Relaxed crystal structures

MnFe7 (I4/mmm), relaxed in r2SCAN:
{"group": "I4/mmm", "cell": {"a": 4.098, "c": 11.614}, "sites": [["Mn", "2a", 0, 0, 0], ["Fe", "2b", 0, 0, 0.5], ["Fe", "4e", 0, 0, 0.2483], ["Fe", "8g", 0, 0.5, 0.1295]]}

Mn3Fe26 (R3m), relaxed in r2SCAN:
{"group": "R3m", "cell": {"a": 12.518, "c": 7.738}, "sites": [["Mn", "9b", 0.1246, -0.1246, 0.066], ["Fe", "9b", 0.0627, -0.0627, 0.3093], ["Fe", "18c", -0.1871, -0.1893, -0.1848], ["Fe", "3a", 0, 0, -0.0041], ["Fe", "3a", 0, 0, 0.6456], ["Fe", "9b", 0.2113, -0.2113, -0.2123], ["Fe", "9b", 0.1322, -0.1322, 0.5508], ["Fe", "9b", 0.2279, -0.2279, 0.1757], ["Fe", "18c", -0.3177, -0.3614, -0.3577]]}
